Relaxed crystal structures

Li2ZnGeO4 (Pc), relaxed in HSE06:
{"group": "Pn", "cell": {"a": 6.344, "b": 5.437, "c": 5.041, "beta": 90.2}, "sites": [["Zn", "2a", 0.25, 0.334, 0], ["Li", "2a", 0.7536, 0.3277, -0.001], ["Li", "2a", 0.5022, 0.8373, -0.0011], ["Ge", "2a", 0.0025, 0.8316, 0.0043], ["O", "2a", 0.2301, 0.6789, 0.8909], ["O", "2a", 0.7743, 0.6787, 0.8919], ["O", "2a", 0.0031, 0.1371, 0.8918], ["O", "2a", 0.0018, 0.8244, 0.3532]]}

BaZnGeO4 (P63), relaxed in HSE06:
{"group": "P6_3", "cell": {"a": 9.362, "c": 8.851}, "sites": [["Ba", "2a", 0, 0, 0.2242], ["Ba", "2b", "1/3", "2/3", 0.2155], ["Ba", "2b", "1/3", "2/3", 0.75], ["Zn", "6c", 0.3302, 0.3394, 0.0457], ["Ge", "6c", 0.3174, 0.3331, 0.4429], ["O", "6c", 0.4687, 0.5683, -0.0223], ["O", "6c", 0.1071, 0.2261, -0.036], ["O", "6c", 0.4176, 0.1905, 0.0593], ["O", "6c", 0.2764, 0.3661, 0.257]]}

ZnGeF6 (R-3), relaxed in HSE06:
{"group": "R-3", "cell": {"a": 5.136, "c": 13.271}, "sites": [["Zn", "3a", 0, 0, 0], ["Ge", "3b", 0, 0, 0.5], ["F", "18f", 0.2768, 0.3565, 0.0885]]}

ZnGeF6 (R3), relaxed in HSE06:
{"group": "R3", "cell": {"a": 4.931, "c": 27.059}, "sites": [["Zn", "3a", 0, 0, 0], ["Ge", "3a", "1/3", "2/3", 0.0844], ["Zn", "3a", "2/3", "1/3", 0.1681], ["Ge", "3a", 0, 0, 0.2504], ["F", "9b", 0.2994, 0.3532, 0.0458], ["F", "9b", 0.0212, 0.389, 0.123], ["F", "9b", 0.3046, 0.2879, 0.2115], ["F", "9b", 0.9851, 0.2909, 0.2891]]}

ZnGeF6 (P42nm), relaxed in HSE06:
{"group": "P4_2nm", "cell": {"a": 4.784, "c": 8.696}, "sites": [["Zn", "2a", 0, 0, 0], ["Ge", "2a", 0, 0, 0.3514], ["F", "4c", 0.1766, 0.1766, 0.1959], ["F", "4c", 0.2325, 0.2325, 0.8561], ["F", "4c", 0.1944, 0.1944, 0.4916]]}

ZnGeF6 (Pnn2), relaxed in HSE06:
{"group": "Pnn2", "cell": {"a": 4.923, "b": 5.184, "c": 8.451}, "sites": [["Zn", "2a", 0, 0, 0], ["Ge", "2b", 0, 0.5, 0.1889], ["F", "4c", 0.2008, 0.3403, 0.038], ["F", "4c", 0.8018, 0.2099, 0.1789], ["F", "4c", 0.2237, 0.3776, 0.3403]]}

ZnGeF6 (Fdd2), relaxed in HSE06:
{"group": "Fdd2", "cell": {"a": 5.944, "b": 8.663, "c": 18.072}, "sites": [["Zn", "8a", 0, 0, 0], ["Ge", "8a", 0, 0, 0.1672], ["F", "16b", 0.2017, 0.001, 0.0925], ["F", "16b", 0.2216, 0.015, 0.2353], ["F", "16b", 0.0003, 0.208, 0.1737]]}

NaZnGeF7 (Ima2), relaxed in HSE06:
{"group": "Ima2", "cell": {"a": 7.149, "b": 7.525, "c": 10.606}, "sites": [["Zn", "4a", 0, 0, 0.25], ["Ge", "4b", 0.25, 0.7496, -0.0031], ["Na", "4b", 0.25, 0.2407, 0.0261], ["F", "4b", 0.25, 0.0967, 0.2361], ["F", "4b", 0.25, 0.5314, 0.4393], ["F", "4b", 0.25, 0.5306, 0.0553], ["F", "8c", 0.0659, 0.8121, 0.3859], ["F", "8c", 0.0659, 0.8098, 0.1082]]}
